Relaxed structures: Fdd2 Ag2O3(010) on I-43d Bi4Ge3O12(100)

6 cells of Ag2O3(010) on 1 of Bi4Ge3O12(100), with [001] along [001]; the film is strained by −0.1% and −3.6% in the plane and +1.6% along its normal. The learned potential PET-MAD placed the film on the substrate, for up to three pairs of terminations. DFT then relaxed up to 6 Å on each side of the interface, with the rest of the substrate held and the rest of the film rigid, and the same atoms of each slab alone.

The interface (84 Ag, 28 Bi, 21 Ge and 210 O atoms), relaxed in r2SCAN+rVV10:
343
Lattice="10.468 0 0 0 10.468 0 0 0 56" pbc="T T F"
O 9.669 2.538 6.904
Ge 9.348 2.388 8.493
O 3.256 8.94 9.05
O 8.295 1.269 9.289
Bi 6.042 0.765 9.544
O 1.528 1.192 9.489
Bi 9.123 9.409 9.529
O 10.043 3.359 9.795
O 5.936 2.961 9.871
Ge 2.521 10.261 9.924
O 7.115 9.294 9.963
O 9.264 7.376 10.18
O 4.109 5.184 10.259
Bi 1.587 3.169 10.466
O 1.283 5.752 10.522
Bi 3.125 7.117 10.535
O 3.936 0.549 10.742
O 1.407 9.272 10.888
Ge 5.176 4.006 11.005
Ge 10.341 6.527 11.226
O 9.271 10.016 11.571
O 6.51 0.928 11.66
O 6.502 4.785 11.927
Bi 8.541 3.481 12.026
Bi 7.015 6.954 12.037
O 9.123 5.561 12.066
O 4.261 3.139 12.286
Ge 7.817 0.037 12.438
O 0.398 3.256 12.379
O 4.772 7.237 12.38
O 0.577 7.413 12.595
Bi 4.319 0.967 12.83
O 2.165 1.359 12.905
Bi 0.817 9.573 12.917
O 2.978 9.214 13.16
O 7.204 9.113 13.317
O 8.497 1.341 13.408
Ge 1.306 2.617 13.766
Ge 3.906 7.881 13.778
O 8.594 3.926 14.165
O 7.108 6.542 14.165
O 2.214 3.925 14.505
O 3.02 6.543 14.505
Bi 4.357 4.357 14.64
Bi 0.877 6.111 14.64
O 0.403 1.874 15.071
O 4.491 2.214 15.071
Ge 7.851 5.234 15.071
O 0.743 8.254 15.071
O 4.831 8.594 15.071
Bi 8.728 1.74 15.502
Bi 6.974 8.728 15.502
O 6.542 0.403 15.637
O 9.16 10.065 15.637
O 6.543 4.491 15.977
O 9.159 5.976 15.977
Ge 5.234 1.308 16.379
Ge 0 9.159 16.379
O 3.925 4.491 16.782
O 1.309 5.976 16.782
O 3.926 0.403 17.122
O 1.308 10.065 17.122
Bi 1.74 1.74 17.257
Bi 3.494 8.728 17.257
O 10.065 1.874 17.688
O 5.976 2.214 17.688
Ge 2.617 5.234 17.688
O 9.725 8.254 17.688
O 5.637 8.594 17.688
Bi 6.111 4.357 18.119
Bi 9.591 6.111 18.119
O 8.254 3.925 18.254
O 7.448 6.543 18.254
O 1.874 3.926 18.594
O 3.36 6.542 18.594
Ge 9.159 2.617 18.996
Ge 6.543 7.851 18.996
O 1.874 1.308 19.399
O 3.36 9.16 19.399
O 8.254 1.309 19.739
O 7.448 9.159 19.739
Bi 6.111 0.877 19.874
Bi 9.591 9.591 19.874
Ge 2.617 0 20.305
O 5.976 3.02 20.305
O 10.065 3.36 20.305
O 5.637 7.108 20.305
O 9.725 7.448 20.305
Bi 1.74 3.494 20.736
Bi 3.494 6.974 20.736
O 3.926 4.831 20.871
O 1.308 5.637 20.871
O 1.348 9.662 21.191
O 3.839 0.816 21.279
Ge 5.191 3.919 21.611
Ge 10.451 6.515 21.587
O 6.467 0.674 22.014
O 6.575 4.918 21.971
O 9.074 9.624 21.985
Bi 8.369 3.594 22.053
O 9.177 5.525 22.204
Bi 6.948 6.99 22.784
O 4.862 7.463 22.805
Ge 7.864 0.077 22.926
O 4.562 3.095 23.013
O 0.528 7.364 23.038
O 9.039 1.49 23.153
Bi 4.278 0.97 23.366
Bi 0.849 9.641 23.355
O 2.028 1.351 23.624
O 1.224 4.11 23.573
O 3.045 9.237 23.703
O 7.289 9.128 23.898
O 8.468 3.923 24.209
Ge 3.934 7.837 24.255
O 6.199 5.694 24.461
O 6.995 1.04 24.647
Ge 1.594 2.77 24.582
O 3.049 6.344 24.596
Bi 0.348 6.178 24.993
O 8.668 6.413 25.047
O 9.937 0.245 25.209
Bi 8.73 2.059 25.189
Bi 4.238 4.819 25.545
Ge 7.526 5.149 25.498
O 0.979 8.392 25.546
O 3.035 2.897 25.649
O 5.021 8.178 25.615
O 0.199 2.866 25.785
Bi 6.81 9.702 25.961
O 7.371 3.468 26.251
O 8.871 8.771 26.414
Ge 0.024 9.567 26.494
O 4.686 0.674 27.134
O 6.61 5.879 27.066
O 1.13 0.494 27.206
O 8.105 0.981 27.198
O 3.145 5.736 27.184
O 10.081 6.135 27.336
Ag 3.292 2.056 27.612
Ag 5.087 7.329 27.557
Ag 1.87 7.394 27.615
Ag 0.034 2.145 27.78
Ag 6.741 2.331 27.795
Ag 8.636 7.454 27.896
O 3.808 8.676 28.218
O 0.34 8.843 28.213
O 2.101 3.462 28.324
O 9.293 3.594 28.26
O 5.448 3.69 28.304
O 7.268 8.794 28.443
Ag 0.005 4.995 28.949
Ag 6.842 4.97 28.908
Ag 5.016 10.146 28.862
Ag 3.388 4.861 28.952
Ag 1.656 10.137 28.966
Ag 8.508 10.283 29.004
O 3.019 1.13 29.411
O 6.323 1.171 29.379
O 4.768 6.385 29.368
O 9.965 1.179 29.46
O 8.24 6.305 29.479
O 1.317 6.378 29.514
O 7.268 3.782 30.517
O 5.528 9.03 30.517
O 9.062 9.008 30.534
O 0.367 3.779 30.552
O 3.814 3.758 30.579
O 2.128 8.986 30.553
Ag 2.479 2.309 31.009
Ag 5.934 2.319 31.012
Ag 9.466 2.352 31.018
Ag 0.768 7.532 31.04
Ag 7.715 7.544 31.024
Ag 4.241 7.552 30.986
O 1.24 0.919 31.604
O 8.219 0.953 31.595
O 3.008 6.173 31.615
O 6.46 6.182 31.645
O 4.705 0.946 31.655
O 9.97 6.176 31.658
Ag 0.743 4.79 32.247
Ag 7.702 4.788 32.235
Ag 2.486 10.021 32.246
Ag 5.957 10.024 32.231
Ag 9.461 10.03 32.236
Ag 4.224 4.791 32.254
O 2.084 3.342 32.707
O 5.573 3.342 32.707
O 9.062 3.342 32.707
O 0.339 8.576 32.707
O 3.828 8.576 32.707
O 7.318 8.576 32.707
O 2.957 0.726 33.827
O 6.446 0.726 33.827
O 9.935 0.726 33.827
O 1.212 5.96 33.827
O 4.702 5.96 33.827
O 8.191 5.96 33.827
Ag 1.562 2.161 34.281
Ag 5.051 2.161 34.281
Ag 8.54 2.161 34.281
Ag 3.306 7.395 34.281
Ag 6.796 7.395 34.281
Ag 10.285 7.395 34.281
O 0.309 3.546 34.91
O 3.798 3.546 34.91
O 7.288 3.546 34.91
O 2.054 8.78 34.91
O 5.543 8.78 34.91
O 9.032 8.78 34.91
Ag 1.565 4.93 35.529
Ag 5.054 4.93 35.529
Ag 8.544 4.93 35.529
Ag 3.31 10.164 35.529
Ag 6.799 10.164 35.529
Ag 10.289 10.164 35.529
O 1.213 1.134 35.983
O 4.703 1.134 35.983
O 8.192 1.134 35.983
O 2.958 6.368 35.983
O 6.447 6.368 35.983
O 9.937 6.368 35.983
O 2.088 3.75 37.106
O 5.577 3.75 37.106
O 9.066 3.75 37.106
O 0.343 8.984 37.106
O 3.832 8.984 37.106
O 7.322 8.984 37.106
Ag 0.695 2.313 37.563
Ag 4.184 2.313 37.563
Ag 7.673 2.313 37.563
Ag 2.439 7.547 37.563
Ag 5.929 7.547 37.563
Ag 9.418 7.547 37.563
O 2.926 0.93 38.184
O 6.415 0.93 38.184
O 9.905 0.93 38.184
O 1.182 6.164 38.184
O 4.671 6.164 38.184
O 8.16 6.164 38.184
Ag 2.436 4.779 38.809
Ag 5.925 4.779 38.809
Ag 9.414 4.779 38.809
Ag 0.691 10.013 38.809
Ag 4.18 10.013 38.809
Ag 7.67 10.013 38.809
O 0.339 3.342 39.263
O 3.828 3.342 39.263
O 7.318 3.342 39.263
O 2.084 8.576 39.263
O 5.573 8.576 39.263
O 9.062 8.576 39.263
O 1.212 0.726 40.383
O 4.702 0.726 40.383
O 8.191 0.726 40.383
O 2.957 5.96 40.383
O 6.446 5.96 40.383
O 9.935 5.96 40.383
Ag 3.306 2.161 40.837
Ag 6.796 2.161 40.837
Ag 10.285 2.161 40.837
Ag 1.562 7.395 40.837
Ag 5.051 7.395 40.837
Ag 8.54 7.395 40.837
O 2.054 3.546 41.465
O 5.543 3.546 41.465
O 9.032 3.546 41.465
O 0.309 8.78 41.465
O 3.798 8.78 41.465
O 7.288 8.78 41.465
Ag 3.31 4.93 42.085
Ag 6.799 4.93 42.085
Ag 10.289 4.93 42.085
Ag 1.565 10.164 42.085
Ag 5.054 10.164 42.085
Ag 8.544 10.164 42.085
O 2.958 1.134 42.539
O 6.447 1.134 42.539
O 9.937 1.134 42.539
O 1.213 6.368 42.539
O 4.703 6.368 42.539
O 8.192 6.368 42.539
O 0.343 3.75 43.662
O 3.832 3.75 43.662
O 7.322 3.75 43.662
O 2.088 8.984 43.662
O 5.577 8.984 43.662
O 9.066 8.984 43.662
Ag 2.458 2.322 44.134
Ag 5.948 2.322 44.134
Ag 9.437 2.322 44.134
Ag 0.714 7.556 44.134
Ag 4.203 7.556 44.134
Ag 7.692 7.556 44.134
O 1.216 0.925 44.704
O 4.705 0.925 44.704
O 8.195 0.925 44.704
O 2.961 6.159 44.704
O 6.45 6.159 44.704
O 9.939 6.159 44.704
Ag 0.731 4.792 45.356
Ag 4.221 4.792 45.356
Ag 7.71 4.792 45.356
Ag 2.476 10.026 45.356
Ag 5.965 10.026 45.356
Ag 9.455 10.026 45.356
O 2.076 3.334 45.865
O 5.566 3.334 45.865
O 9.055 3.334 45.865
O 0.332 8.568 45.865
O 3.821 8.568 45.865
O 7.31 8.568 45.865
O 3.055 0.745 46.846
O 6.544 0.745 46.846
O 10.034 0.745 46.846
O 1.31 5.979 46.846
O 4.8 5.979 46.846
O 8.289 5.979 46.846
Ag 1.698 2.08 47.476
Ag 5.187 2.08 47.476
Ag 8.676 2.08 47.476
Ag 3.443 7.314 47.476
Ag 6.932 7.314 47.476
Ag 10.421 7.314 47.476
O 0.512 3.482 48.379
O 4.002 3.482 48.379
O 7.491 3.482 48.379
O 2.257 8.716 48.379
O 5.746 8.716 48.379
O 9.236 8.716 48.379
Ag 1.972 4.797 48.624
Ag 5.462 4.797 48.624
Ag 8.951 4.797 48.624
Ag 0.228 10.031 48.624
Ag 3.717 10.031 48.624
Ag 7.206 10.031 48.624
O 1.664 0.856 49.052
O 5.153 0.856 49.052
O 8.643 0.856 49.052
O 3.409 6.09 49.052
O 6.898 6.09 49.052
O 10.387 6.09 49.052

The strained slab of Fdd2 Ag2O3(010) alone (84 Ag and 126 O atoms), relaxed in r2SCAN+rVV10:
210
Lattice="10.468 0 0 0 10.468 0 0 0 35.84" pbc="T T F"
O 1.519 0.896 7.101
O 5.04 0.914 7.109
O 8.543 0.922 7.112
O 3.294 6.147 7.108
O 6.774 6.144 7.108
O 10.263 6.138 7.107
Ag 0.136 2.212 7.547
Ag 3.649 2.223 7.566
Ag 7.146 2.23 7.568
Ag 1.904 7.455 7.569
Ag 5.387 7.457 7.558
Ag 8.882 7.457 7.56
O 2.252 3.556 7.888
O 5.742 3.556 7.896
O 9.216 3.557 7.873
O 0.498 8.778 7.902
O 3.994 8.794 7.876
O 7.49 8.799 7.878
Ag 3.471 4.968 8.68
Ag 6.958 4.971 8.681
Ag 10.442 4.96 8.677
Ag 1.715 10.2 8.678
Ag 5.216 10.2 8.677
Ag 8.707 10.203 8.683
O 3.059 1.085 9.289
O 6.559 1.08 9.299
O 10.048 1.078 9.31
O 1.318 6.308 9.297
O 4.812 6.319 9.299
O 8.3 6.32 9.297
O 0.353 3.741 10.286
O 3.844 3.745 10.287
O 7.335 3.746 10.287
O 2.101 8.978 10.286
O 5.588 8.979 10.285
O 9.076 8.978 10.289
Ag 2.521 2.29 10.804
Ag 6.013 2.289 10.806
Ag 9.501 2.285 10.811
Ag 0.777 7.521 10.806
Ag 4.268 7.524 10.807
Ag 7.756 7.522 10.807
O 1.279 0.926 11.441
O 4.766 0.926 11.438
O 8.254 0.925 11.449
O 3.022 6.161 11.442
O 6.511 6.159 11.442
O 10 6.16 11.441
Ag 0.765 4.761 12.004
Ag 4.255 4.762 12.005
Ag 7.745 4.761 12.005
Ag 2.511 9.995 12.004
Ag 5.999 9.996 12.004
Ag 9.488 9.994 12.007
O 2.11 3.322 12.48
O 5.6 3.322 12.48
O 9.089 3.322 12.48
O 0.366 8.556 12.48
O 3.855 8.556 12.48
O 7.344 8.556 12.48
O 2.983 0.706 13.6
O 6.473 0.706 13.6
O 9.962 0.706 13.6
O 1.239 5.94 13.6
O 4.728 5.94 13.6
O 8.217 5.94 13.6
Ag 1.588 2.141 14.055
Ag 5.077 2.141 14.055
Ag 8.567 2.141 14.055
Ag 3.333 7.375 14.055
Ag 6.822 7.375 14.055
Ag 10.311 7.375 14.055
O 0.336 3.526 14.682
O 3.825 3.526 14.682
O 7.314 3.526 14.682
O 2.08 8.76 14.682
O 5.569 8.76 14.682
O 9.059 8.76 14.682
Ag 1.592 4.91 15.302
Ag 5.081 4.91 15.302
Ag 8.57 4.91 15.302
Ag 3.336 10.144 15.302
Ag 6.826 10.144 15.302
Ag 10.315 10.144 15.302
O 1.24 1.115 15.757
O 4.729 1.115 15.757
O 8.219 1.115 15.757
O 2.985 6.348 15.757
O 6.474 6.348 15.757
O 9.963 6.348 15.757
O 2.114 3.73 16.88
O 5.604 3.73 16.88
O 9.093 3.73 16.88
O 0.369 8.964 16.88
O 3.859 8.964 16.88
O 7.348 8.964 16.88
Ag 0.721 2.293 17.337
Ag 4.21 2.293 17.337
Ag 7.7 2.293 17.337
Ag 2.466 7.527 17.337
Ag 5.955 7.527 17.337
Ag 9.444 7.527 17.337
O 2.953 0.911 17.957
O 6.442 0.911 17.957
O 9.931 0.911 17.957
O 1.208 6.144 17.957
O 4.697 6.144 17.957
O 8.187 6.144 17.957
Ag 2.462 4.759 18.582
Ag 5.952 4.759 18.582
Ag 9.441 4.759 18.582
Ag 0.718 9.993 18.582
Ag 4.207 9.993 18.582
Ag 7.696 9.993 18.582
O 0.366 3.322 19.036
O 3.855 3.322 19.036
O 7.344 3.322 19.036
O 2.11 8.556 19.036
O 5.6 8.556 19.036
O 9.089 8.556 19.036
O 1.239 0.706 20.156
O 4.728 0.706 20.156
O 8.217 0.706 20.156
O 2.983 5.94 20.156
O 6.473 5.94 20.156
O 9.962 5.94 20.156
Ag 3.333 2.141 20.61
Ag 6.822 2.141 20.61
Ag 10.311 2.141 20.61
Ag 1.588 7.375 20.61
Ag 5.077 7.375 20.61
Ag 8.567 7.375 20.61
O 2.08 3.526 21.238
O 5.569 3.526 21.238
O 9.059 3.526 21.238
O 0.336 8.76 21.238
O 3.825 8.76 21.238
O 7.314 8.76 21.238
Ag 3.336 4.91 21.858
Ag 6.826 4.91 21.858
Ag 10.315 4.91 21.858
Ag 1.592 10.144 21.858
Ag 5.081 10.144 21.858
Ag 8.57 10.144 21.858
O 2.985 1.115 22.312
O 6.474 1.115 22.312
O 9.963 1.115 22.312
O 1.24 6.348 22.312
O 4.729 6.348 22.312
O 8.219 6.348 22.312
O 0.369 3.73 23.435
O 3.859 3.73 23.435
O 7.348 3.73 23.435
O 2.114 8.964 23.435
O 5.604 8.964 23.435
O 9.093 8.964 23.435
Ag 2.485 2.302 23.907
Ag 5.974 2.302 23.907
Ag 9.464 2.302 23.907
Ag 0.74 7.536 23.907
Ag 4.23 7.536 23.907
Ag 7.719 7.536 23.907
O 1.242 0.906 24.477
O 4.732 0.906 24.477
O 8.221 0.906 24.477
O 2.987 6.139 24.477
O 6.476 6.139 24.477
O 9.966 6.139 24.477
Ag 0.758 4.773 25.129
Ag 4.247 4.773 25.129
Ag 7.737 4.773 25.129
Ag 2.502 10.007 25.129
Ag 5.992 10.007 25.129
Ag 9.481 10.007 25.129
O 2.103 3.314 25.638
O 5.592 3.314 25.638
O 9.082 3.314 25.638
O 0.358 8.548 25.638
O 3.848 8.548 25.638
O 7.337 8.548 25.638
O 3.081 0.725 26.619
O 6.571 0.725 26.619
O 10.06 0.725 26.619
O 1.337 5.959 26.619
O 4.826 5.959 26.619
O 8.315 5.959 26.619
Ag 1.724 2.06 27.249
Ag 5.214 2.06 27.249
Ag 8.703 2.06 27.249
Ag 3.469 7.294 27.249
Ag 6.958 7.294 27.249
Ag 10.448 7.294 27.249
O 0.539 3.462 28.152
O 4.028 3.462 28.152
O 7.517 3.462 28.152
O 2.283 8.696 28.152
O 5.773 8.696 28.152
O 9.262 8.696 28.152
Ag 1.999 4.777 28.397
Ag 5.488 4.777 28.397
Ag 8.977 4.777 28.397
Ag 0.254 10.011 28.397
Ag 3.743 10.011 28.397
Ag 7.233 10.011 28.397
O 1.691 0.836 28.825
O 5.18 0.836 28.825
O 8.669 0.836 28.825
O 3.435 6.07 28.825
O 6.925 6.07 28.825
O 10.414 6.07 28.825
